Relaxed point defects in GaIn3P4 (I-42m)

Each is one defect in a periodic cell, named by the atoms that it adds and removes. Nearby atoms may have rearranged, and its site needn't be the most stable one. Unless it was free, the lattice is the bulk crystal's, which may come from another functional.

One interstitial Ga atom (Ga7In18P24, charge +3), relaxed in r2SCAN+rVV10:
49
Lattice="2.8869 -8.6606 -5.763 2.8869 8.6606 -5.763 8.6606 -2.8869 5.763" pbc="T T T"
Ga 5.773 0.023 -11.498
In 5.784 -2.874 -8.628
In 8.637 -0.002 -8.646
P 4.284 1.528 -7.159
P 4.293 -4.221 -7.096
P 7.289 -1.512 -7.135
Ga 8.655 -2.869 -5.795
In 5.77 -0.004 -5.786
Ga 3.026 2.895 -5.763
In 5.771 -5.784 -5.733
Ga 2.899 -2.906 -5.724
P 4.256 -7.291 -4.378
P 7.351 -4.273 -4.411
P 10.052 -1.556 -4.42
P 4.255 -1.499 -4.382
P 7.264 1.554 -4.442
P 4.262 4.286 -4.365
P 13.102 -4.214 -4.341
In 8.654 0.004 -3.08
In 5.758 -2.961 -2.965
In 2.92 -5.763 -2.88
In 11.563 -2.851 -2.88
In 5.776 2.89 -2.91
In 8.64 -5.736 -2.816
In 2.894 -0.089 -2.805
P 10.152 -10.219 -1.354
P 7.153 -7.169 -1.39
P 4.431 -4.388 -1.378
P 10.259 -4.438 -1.396
P 7.175 -1.346 -1.351
P 4.373 1.403 -1.417
P 7.101 4.443 -1.427
P 1.316 -1.387 -1.343
P 10.131 1.34 -1.339
Ga 5.78 -5.793 -0.052
In 8.668 -8.661 0.003
In 8.661 -3.092 0.004
In 2.895 -2.893 -0.006
Ga 5.628 -0.005 -0.022
Ga 8.665 -0.012 -0.005
In 8.661 3.101 -0.006
P 10.152 -1.344 1.343
P 7.181 1.329 1.316
P 10.184 -7.159 1.387
P 7.078 -4.454 1.402
P 4.375 -1.37 1.384
In 8.7 -5.739 2.824
In 5.759 -2.863 2.863
In 8.668 0 3.072

One interstitial In atom (Ga6In19P24, charge +3), loosely relaxed in r2SCAN+rVV10:
49
Lattice="2.8869 -8.6606 -5.763 2.8869 8.6606 -5.763 8.6606 -2.8869 5.763" pbc="T T T"
Ga 5.779 0.022 -11.497
In 5.789 -2.875 -8.628
In 8.633 0.001 -8.647
P 4.282 1.515 -7.165
P 4.304 -4.216 -7.092
P 7.29 -1.511 -7.137
Ga 8.651 -2.87 -5.797
In 5.769 -0.01 -5.787
Ga 3.048 2.893 -5.764
In 5.783 5.758 -5.763
In 5.772 -5.791 -5.736
Ga 2.895 -2.907 -5.739
P 4.255 -7.288 -4.379
P 7.339 -4.272 -4.421
P 10.053 -1.56 -4.429
P 4.246 -1.506 -4.398
P 7.252 1.556 -4.444
P 4.269 4.282 -4.357
P 13.11 -4.211 -4.335
In 8.656 0.008 -3.106
In 5.715 -2.995 -3.003
In 2.908 -5.77 -2.882
In 11.555 -2.856 -2.885
In 5.779 2.888 -2.902
In 8.594 -5.704 -2.788
In 2.941 -0.116 -2.769
P 7.136 -7.169 -1.379
P 4.416 -4.4 -1.381
P 10.251 -4.437 -1.401
P 7.106 -1.399 -1.419
P 4.39 1.405 -1.401
P 10.206 1.401 -1.408
P 7.102 4.447 -1.427
P 10.152 -10.222 -1.344
P 1.332 -1.386 -1.334
In 8.665 -8.658 0
Ga 5.768 -5.795 -0.048
In 8.662 -3.099 0.002
Ga 5.622 -0.003 -0.002
In 8.667 -0.009 -0.01
In 8.665 3.12 -0.002
P 10.194 -7.159 1.372
P 7.071 -4.445 1.393
P 4.371 -1.374 1.393
P 10.22 -1.394 1.412
P 7.123 1.388 1.397
In 8.739 -5.695 2.784
In 5.763 -2.861 2.868
In 8.673 0.001 3.1

One interstitial In atom (Ga6In19P24, charge +1), loosely relaxed in r2SCAN+rVV10:
49
Lattice="2.8869 -8.6606 -5.763 2.8869 8.6606 -5.763 8.6606 -2.8869 5.763" pbc="T T T"
In 5.989 -2.736 -8.444
P 4.23 -4.293 -7.192
P 4.378 1.411 -7.247
P 7.421 -1.347 -7.006
Ga 3.007 2.729 -5.933
In 5.781 -5.793 -5.812
Ga 8.638 -2.834 -5.683
In 5.784 0.026 -5.678
In 11.477 0.006 -5.693
Ga 2.894 8.576 -5.735
P 4.273 -7.323 -4.44
P 13.073 -4.36 -4.396
P 7.277 -4.266 -4.4
P 4.249 -1.548 -4.399
P 7.323 1.545 -4.351
P 4.225 4.254 -4.431
P 10.03 -1.545 -4.301
In 5.699 2.853 -2.95
In 5.829 -8.608 -2.917
In 2.946 -5.785 -2.947
In 8.68 -5.763 -2.903
In 11.578 -2.968 -2.899
In 5.763 -2.908 -2.888
In 2.872 -0.041 -2.9
In 8.63 -0.03 -2.851
P 6.894 4.584 -1.556
P 7.169 -7.123 -1.382
P 4.404 -4.429 -1.39
P 10.192 -4.422 -1.378
P 1.342 -1.39 -1.407
P 7.121 -1.4 -1.375
P 4.4 1.343 -1.421
P 10.175 1.354 -1.391
P 9.986 -10.365 -1.217
In 8.447 3.111 -0.319
Ga 5.774 -5.78 -0.021
Ga 11.552 -5.802 -0.022
In 2.882 -2.894 -0.045
In 8.657 -2.916 -0.014
Ga 5.776 0.005 -0.045
P 4.394 -1.336 1.318
P 7.149 1.378 1.335
P 10.196 -7.161 1.363
P 7.13 -4.427 1.368
P 10.159 -1.381 1.377
In 10.018 1.457 1.42
In 8.656 -5.805 2.847
In 5.72 -2.888 2.778
In 8.413 -0.25 3.061

One interstitial In atom (Ga6In19P24, charge +2, atomic moments summing to 0.6 μB), relaxed in r2SCAN+rVV10:
49
Lattice="2.8869 -8.6606 -5.763 2.8869 8.6606 -5.763 8.6606 -2.8869 5.763" pbc="T T T"
In 5.981 -2.74 -8.441
P 4.354 1.422 -7.25
P 4.234 -4.289 -7.188
P 7.411 -1.356 -7.025
Ga 3.004 2.736 -5.934
In 5.784 -5.809 -5.799
Ga 8.633 -2.852 -5.693
In 5.771 0.028 -5.681
In 11.479 0.015 -5.709
Ga 2.906 8.578 -5.741
P 4.251 -7.318 -4.427
P 13.063 -4.357 -4.394
P 7.275 -4.272 -4.401
P 4.247 -1.549 -4.405
P 7.32 1.545 -4.365
P 4.221 4.254 -4.433
P 10.024 -1.54 -4.33
In 5.827 -8.599 -2.925
In 2.933 -5.767 -2.937
In 8.677 -5.758 -2.892
In 11.545 -2.957 -2.902
In 5.757 -2.912 -2.891
In 2.895 -0.036 -2.891
In 8.62 -0.034 -2.868
In 5.703 2.84 -2.943
P 6.934 4.546 -1.533
P 7.165 -7.121 -1.388
P 4.397 -4.424 -1.383
P 10.18 -4.41 -1.373
P 1.35 -1.379 -1.411
P 7.122 -1.4 -1.386
P 4.41 1.341 -1.403
P 10.173 1.358 -1.402
P 10.002 -10.358 -1.228
In 8.453 3.076 -0.285
In 2.888 -2.874 -0.053
Ga 5.774 -5.777 -0.028
Ga 11.533 -5.786 -0.023
In 8.639 -2.907 -0.018
Ga 5.786 -0.015 -0.045
P 4.397 -1.339 1.331
P 10.19 -7.159 1.358
P 7.131 -4.43 1.364
P 10.173 -1.375 1.372
P 7.167 1.357 1.357
In 10.035 1.449 1.434
In 8.671 -5.784 2.842
In 5.729 -2.898 2.778
In 8.439 -0.249 3.075

P in place of one In atom (Ga6In17P25, charge +2), loosely relaxed in r2SCAN+rVV10:
48
Lattice="2.8869 -8.6606 -5.763 2.8869 8.6606 -5.763 8.6606 -2.8869 5.763" pbc="T T T"
In 5.79 -2.885 -8.643
In 8.683 0.007 -8.585
P 4.424 1.675 -7.317
P 4.273 -4.274 -7.154
P 7.309 -1.533 -7.134
Ga 8.678 -2.902 -5.76
In 5.838 0.03 -5.795
Ga 8.623 2.809 -5.789
Ga 2.918 2.963 -5.82
In 5.696 5.771 -5.801
In 5.77 -5.723 -5.716
Ga 2.976 -2.925 -5.737
Ga 14.349 -2.842 -5.729
In 11.583 -0.071 -5.707
P 7.331 -4.26 -4.357
P 13.067 -4.279 -4.384
P 4.259 -1.46 -4.42
P 10.018 -1.548 -4.352
P 7.269 1.526 -4.352
P 4.255 4.25 -4.384
P 4.107 -7.127 -4.194
In 5.751 -2.885 -2.962
P 2.889 -5.764 -2.876
In 8.719 -5.775 -2.863
In 11.579 -2.905 -2.896
In 2.875 0.029 -2.895
In 8.613 -0.047 -2.875
In 8.64 5.769 -2.897
In 5.737 2.887 -2.843
In 11.503 2.894 -2.832
P 4.247 -4.539 -1.56
P 10.194 -10.159 -1.418
P 7.073 -1.413 -1.37
P 1.33 -1.295 -1.367
P 10.134 1.353 -1.393
P 7.138 4.404 -1.379
P 7.212 -7.149 -1.33
P 10.235 -4.426 -1.321
P 4.353 1.37 -1.334
In 8.66 -2.89 -0.017
Ga 5.748 -0.002 -0.002
In 8.633 2.877 0.002
P 7.113 -4.422 1.325
P 4.361 -1.375 1.339
P 10.236 -1.363 1.29
P 7.131 1.344 1.372
P 10.34 -7.28 1.567
In 8.708 -0.003 2.82

P in place of one In atom (Ga6In17P25, charge +1, atomic moments summing to 0.5 μB), loosely relaxed in r2SCAN+rVV10:
48
Lattice="2.8869 -8.6606 -5.763 2.8869 8.6606 -5.763 8.6606 -2.8869 5.763" pbc="T T T"
In 5.779 -2.887 -8.627
In 8.691 -0.012 -8.617
P 5.765 2.871 -8.65
P 4.404 1.626 -7.24
P 4.25 -4.26 -7.132
P 7.315 -1.531 -7.133
Ga 2.908 -2.888 -5.751
Ga 8.682 -2.894 -5.756
In 5.824 0.013 -5.773
Ga 8.625 2.827 -5.793
Ga 2.92 2.931 -5.804
In 5.715 5.745 -5.806
In 5.755 -5.749 -5.716
Ga 14.402 -2.851 -5.723
In 11.592 -0.006 -5.714
P 7.318 -4.255 -4.372
P 13.076 -4.268 -4.38
P 4.249 -1.483 -4.41
P 10.033 -1.521 -4.37
P 7.282 1.523 -4.355
P 4.248 4.249 -4.373
P 4.178 -7.203 -4.222
In 8.701 -5.768 -2.874
In 5.729 -2.914 -2.94
In 11.593 -2.865 -2.896
In 2.877 0.018 -2.893
In 8.632 -0.036 -2.87
In 11.511 2.909 -2.876
In 8.649 5.771 -2.885
In 5.75 2.886 -2.849
P 4.261 -4.555 -1.529
P 10.194 -10.167 -1.387
P 7.187 -7.145 -1.357
P 10.219 -4.389 -1.366
P 7.08 -1.409 -1.385
P 1.342 -1.322 -1.373
P 10.162 1.36 -1.39
P 7.144 4.401 -1.37
P 4.365 1.37 -1.345
In 8.653 -2.888 -0.016
Ga 5.753 -0.01 -0.005
In 8.653 2.874 0.009
P 7.1 -4.408 1.328
P 4.382 -1.4 1.337
P 10.215 -1.361 1.318
P 7.132 1.344 1.374
P 10.27 -7.171 1.498
In 8.691 -0.004 2.849

Ga in place of one P atom (Ga7In18P23, charge -2), relaxed in r2SCAN+rVV10:
48
Lattice="2.8869 -8.6606 -5.763 2.8869 8.6606 -5.763 8.6606 -2.8869 5.763" pbc="T T T"
In 5.773 -2.837 -8.652
P 4.277 -4.216 -7.157
P 7.336 -1.539 -7.116
P 4.23 1.553 -7.104
Ga 2.899 -2.879 -5.775
In 5.792 0.006 -5.789
In 5.748 -5.799 -5.695
Ga 8.687 -2.89 -5.743
Ga 4.212 -7.326 -4.389
P 13.037 -4.268 -4.429
P 7.338 -4.244 -4.387
P 4.266 -1.508 -4.389
P 10.062 -1.507 -4.388
P 7.32 1.532 -4.405
P 4.237 4.268 -4.388
In 5.757 -8.627 -2.908
In 2.916 -5.794 -2.896
In 8.643 -5.786 -2.864
In 5.775 -2.916 -2.892
In 11.583 -2.876 -2.882
In 2.889 -0.008 -2.858
In 8.667 -0.006 -2.896
In 5.775 2.885 -2.911
P 10.145 -10.204 -1.417
P 4.395 -4.385 -1.352
P 10.191 -4.394 -1.386
P 1.329 -1.397 -1.416
P 7.147 -1.374 -1.39
P 4.433 1.382 -1.4
P 10.169 1.367 -1.378
P 7.142 4.402 -1.393
P 7.172 -7.169 -1.344
In 8.725 -8.648 0.014
Ga 5.794 -5.768 -0.035
In 2.874 -2.858 -0.009
In 8.667 -2.888 0.005
Ga 5.755 -0.019 -0.019
Ga 11.519 -0.006 0.023
In 8.625 2.864 0.015
P 10.198 -7.101 1.385
P 7.132 -4.415 1.364
P 4.415 -1.379 1.368
P 10.16 -1.36 1.41
P 7.11 1.341 1.382
In 8.653 -5.789 2.847
In 5.76 -2.887 2.842
In 8.647 0.017 2.921
Ga 8.655 -2.878 5.738

Ga in place of one P atom (Ga7In18P23, charge -1, atomic moments summing to 0.6 μB), relaxed in r2SCAN+rVV10:
48
Lattice="2.8869 -8.6606 -5.763 2.8869 8.6606 -5.763 8.6606 -2.8869 5.763" pbc="T T T"
In 5.77 -2.844 -8.675
In 8.626 0.087 -8.566
In 5.837 2.825 -8.544
P 4.286 -4.219 -7.168
P 7.302 -1.528 -7.12
P 4.221 1.516 -7.092
Ga 2.916 -2.903 -5.766
Ga 8.691 -2.877 -5.756
In 5.807 -5.773 -5.748
In 5.773 -0.01 -5.75
Ga 4.219 -7.303 -4.491
P 13.021 -4.275 -4.435
P 7.346 -4.229 -4.395
P 4.253 -1.527 -4.367
P 10.05 -1.512 -4.379
P 7.32 1.526 -4.405
P 4.24 4.264 -4.401
In 8.668 -5.768 -2.88
In 5.788 -2.91 -2.892
In 11.568 -2.897 -2.882
In 2.884 0 -2.864
In 8.653 -0.012 -2.885
In 5.783 2.895 -2.926
P 10.135 -10.194 -1.439
P 10.198 -4.412 -1.364
P 1.326 -1.397 -1.43
P 7.139 -1.379 -1.371
P 4.447 1.383 -1.425
P 10.17 1.358 -1.387
P 7.134 4.413 -1.403
P 7.198 -7.128 -1.327
P 4.425 -4.375 -1.328
Ga 11.496 5.753 -0.056
In 8.716 -8.676 0.019
Ga 5.806 -5.76 0.001
In 2.852 -2.856 -0.015
In 8.673 -2.888 0.008
Ga 5.749 -0.003 -0.02
Ga 11.516 0 0.018
In 8.62 2.863 -0.012
P 10.251 -7.181 1.392
P 7.144 -4.403 1.386
P 10.167 -1.357 1.4
P 4.343 -1.317 1.366
P 7.114 1.348 1.372
In 8.672 -5.822 2.844
In 5.726 -2.861 2.832
In 8.655 0.023 2.904

In in place of one P atom (Ga6In19P23, charge -2), loosely relaxed in r2SCAN+rVV10:
48
Lattice="2.8869 -8.6606 -5.763 2.8869 8.6606 -5.763 8.6606 -2.8869 5.763" pbc="T T T"
In 5.779 -2.819 -8.674
In 8.732 -0.025 -8.578
In 5.733 2.952 -8.566
P 4.279 -4.186 -7.179
P 7.335 -1.562 -7.093
P 4.201 1.554 -7.073
In 5.829 -5.72 -5.76
Ga 2.914 -2.863 -5.773
In 5.798 0.012 -5.792
Ga 8.709 -2.891 -5.731
In 4.201 -7.333 -4.388
P 13.006 -4.287 -4.448
P 7.373 -4.226 -4.364
P 4.277 -1.501 -4.386
P 10.076 -1.499 -4.385
P 7.328 1.533 -4.415
P 4.229 4.263 -4.394
In 8.654 -5.795 -2.854
In 5.776 -2.915 -2.892
In 11.588 -2.875 -2.885
In 2.888 -0.008 -2.861
In 8.664 -0.011 -2.901
In 5.781 2.886 -2.931
In 11.517 2.86 -2.932
P 10.112 -10.208 -1.453
P 1.323 -1.423 -1.452
P 10.201 -4.392 -1.385
P 7.15 -1.375 -1.391
P 4.454 1.376 -1.423
P 10.158 1.362 -1.38
P 7.138 4.396 -1.399
P 7.212 -7.164 -1.302
P 4.403 -4.354 -1.321
Ga 11.462 5.709 -0.117
In 8.759 -8.655 0.038
Ga 5.799 -5.766 -0.035
In 8.668 -2.891 0
In 2.855 -2.845 0.002
Ga 5.754 -0.025 -0.022
Ga 11.485 -0.01 0.043
In 8.598 2.843 0.009
P 10.201 -7.073 1.383
P 7.133 -4.415 1.354
P 4.419 -1.39 1.36
P 10.14 -1.367 1.425
P 7.098 1.327 1.385
In 5.746 -2.905 2.819
In 8.644 0.021 2.929

In in place of one P atom (Ga6In19P23, charge -1, atomic moments summing to 0.6 μB), loosely relaxed in r2SCAN+rVV10:
48
Lattice="2.8869 -8.6606 -5.763 2.8869 8.6606 -5.763 8.6606 -2.8869 5.763" pbc="T T T"
In 5.776 -2.824 -8.7
In 8.705 0.039 -8.47
In 5.783 2.897 -8.439
P 4.293 -4.193 -7.196
P 7.301 -1.553 -7.095
P 4.193 1.507 -7.061
In 5.891 -5.692 -5.814
Ga 2.931 -2.896 -5.77
Ga 8.715 -2.878 -5.746
In 5.777 -0.012 -5.745
In 4.213 -7.309 -4.492
P 12.981 -4.3 -4.453
P 7.378 -4.207 -4.374
P 4.258 -1.526 -4.364
P 10.064 -1.504 -4.375
P 7.333 1.522 -4.413
P 4.232 4.263 -4.408
In 5.793 2.897 -2.952
In 8.678 -5.774 -2.875
In 5.787 -2.909 -2.889
In 11.568 -2.9 -2.883
In 2.88 0.001 -2.865
In 8.651 -0.018 -2.884
In 11.552 2.82 -2.942
P 10.101 -10.196 -1.476
P 1.312 -1.417 -1.462
P 4.469 1.381 -1.454
P 10.202 -4.412 -1.361
P 7.138 -1.38 -1.369
P 10.164 1.355 -1.392
P 7.129 4.411 -1.414
P 7.24 -7.119 -1.285
P 4.436 -4.341 -1.288
Ga 11.404 5.682 -0.139
In 8.748 -8.685 0.041
Ga 5.816 -5.757 0.008
In 8.672 -2.89 0.006
In 2.829 -2.836 -0.007
Ga 5.742 -0.007 -0.025
Ga 11.489 -0.001 0.031
In 8.592 2.841 -0.026
P 10.269 -7.173 1.395
P 7.148 -4.402 1.384
P 10.152 -1.36 1.411
P 4.335 -1.316 1.362
P 7.101 1.335 1.372
In 5.708 -2.87 2.803
In 8.65 0.026 2.908

P in place of one Ga atom (Ga15In48P65, charge +2), relaxed in r2SCAN+rVV10:
128
Lattice="0 -11.5474 -11.5259 -11.5474 0 -11.5259 11.5474 0 -11.5259" pbc="T T T"
P -1.524 -10.018 -30.169
In 0.001 -11.542 -28.794
Ga 2.882 -8.665 -28.815
P -4.251 -10.03 -27.436
P 1.525 -10.023 -27.434
P -1.51 -7.292 -27.435
In -2.878 -11.54 -25.931
In 0.002 -8.662 -25.93
In 5.765 -8.662 -25.938
In 2.889 -5.783 -25.937
P -7.112 -10.183 -24.425
P -1.355 -10.185 -24.43
P 4.411 -10.181 -24.433
P -4.405 -7.134 -24.422
P 1.367 -7.135 -24.433
P -1.353 -4.427 -24.425
In -2.876 -8.662 -23.062
In 2.883 -8.665 -23.059
Ga -5.745 -11.543 -23.046
Ga 0.002 -11.544 -23.047
Ga 5.752 -11.544 -23.047
In 8.642 -8.64 -23.006
Ga 0.007 -5.793 -23.045
Ga 5.775 -5.77 -23.04
In 2.911 -2.899 -23.002
P -10.258 -10.254 -21.752
P -1.282 -1.28 -21.752
P -4.399 -10.174 -21.672
P 1.368 -10.18 -21.675
P 7.122 -10.175 -21.678
P -7.148 -7.148 -21.67
P -1.363 -7.141 -21.672
P 4.405 -7.141 -21.682
P -4.393 -4.395 -21.671
P 1.375 -4.42 -21.678
In -2.878 -11.545 -20.176
In 2.885 -11.545 -20.177
In 8.654 -11.484 -20.167
In -5.761 -8.658 -20.174
In 0.007 -8.662 -20.176
In 5.761 -8.644 -20.159
In 11.488 -8.648 -20.168
In -2.88 -5.779 -20.173
In 2.903 -5.782 -20.159
In 8.65 -5.756 -20.159
In 0.064 -2.889 -20.168
In 2.897 -0.054 -20.167
P -7.317 -10.018 -18.694
P -1.526 -10.015 -18.671
P 4.246 -10.025 -18.669
P -10.019 -7.318 -18.695
P -4.241 -7.298 -18.661
P 1.524 -7.298 -18.668
P 7.3 -7.294 -18.666
P -7.3 -4.243 -18.662
P -1.522 -4.221 -18.694
P 4.252 -4.243 -18.665
P -4.227 -1.522 -18.695
P 1.527 -1.519 -18.642
In -5.772 -11.546 -17.298
In 0.004 -11.544 -17.332
In 5.776 -11.541 -17.299
Ga -2.878 -8.663 -17.282
Ga 2.899 -8.648 -17.293
Ga 8.651 -8.645 -17.271
In -5.771 -5.772 -17.301
In 0.004 -5.769 -17.301
In 5.776 -5.768 -17.293
Ga -2.877 -2.875 -17.29
Ga 2.9 -2.894 -17.271
Ga 8.655 -2.893 -17.294
P -4.233 -10.025 -15.889
P 1.52 -10.029 -15.934
P -7.294 -7.295 -15.924
P -1.518 -7.307 -15.89
P 4.256 -7.289 -15.91
P -10.024 -4.236 -15.891
P -4.248 -4.247 -15.925
P 1.514 -4.248 -15.91
P 7.298 -4.249 -15.909
P -7.308 -1.517 -15.89
P -1.52 -1.517 -15.909
P 4.255 -1.51 -15.91
In 2.901 -11.486 -14.415
In 0.06 -8.649 -14.417
In 5.79 -8.643 -14.419
In -2.884 -5.759 -14.413
In 2.9 -5.756 -14.42
In 8.654 -5.781 -14.417
In -5.758 -2.881 -14.412
In 0.002 -2.878 -14.405
In 5.765 -2.894 -14.417
In 11.497 -2.893 -14.415
In 8.656 -0.055 -14.415
In 2.884 0.001 -14.405
P -4.405 -7.139 -12.914
P 1.358 -7.111 -12.901
P -7.14 -4.4 -12.914
P -1.365 -4.405 -12.909
P 4.411 -4.406 -12.897
P -4.406 -1.358 -12.908
P 1.359 -1.355 -12.905
P 7.12 -1.355 -12.899
P -1.28 -10.262 -12.826
P -10.261 -1.278 -12.827
In 2.905 -8.638 -11.596
In 8.648 -2.901 -11.592
P 0.005 -11.542 -11.526
Ga 5.775 -5.771 -11.525
Ga -0.004 -5.745 -11.522
In -2.879 -2.875 -11.533
In 2.881 -2.877 -11.539
P -1.37 -7.118 -10.154
P -4.401 -4.398 -10.156
P -7.117 -1.362 -10.151
P 1.369 -4.4 -10.149
P -1.363 -1.361 -10.15
P 4.405 -1.367 -10.148
In 0 -2.879 -8.652
In 2.886 -5.761 -8.65
In -5.756 -2.894 -8.633
In 5.767 -2.883 -8.65
P -1.517 -4.241 -7.142
P -4.241 -1.515 -7.142
P 1.532 -1.528 -7.146
In 0 -5.772 -5.774
Ga 2.885 -2.88 -5.756
P -1.512 -1.513 -4.407
